Relaxed crystal structures

Mo9Se11 (Cmcm), relaxed in r2SCAN:
{"group": "Cmcm", "cell": {"a": 12.064, "b": 13.187, "c": 11.22}, "sites": [["Mo", "8g", 0.1882, 0.3788, 0.25], ["Mo", "16h", 0.1898, 0.2071, 0.3698], ["Mo", "4c", 0, 0.1463, 0.25], ["Mo", "8f", 0, 0.3203, 0.3701], ["Se", "8g", 0.1779, 0.0395, 0.25], ["Se", "16h", 0.1735, 0.3803, 0.4805], ["Se", "4c", 0, 0.4879, 0.25], ["Se", "8f", 0, 0.1495, 0.481], ["Se", "8g", 0.3558, 0.2631, 0.25]]}
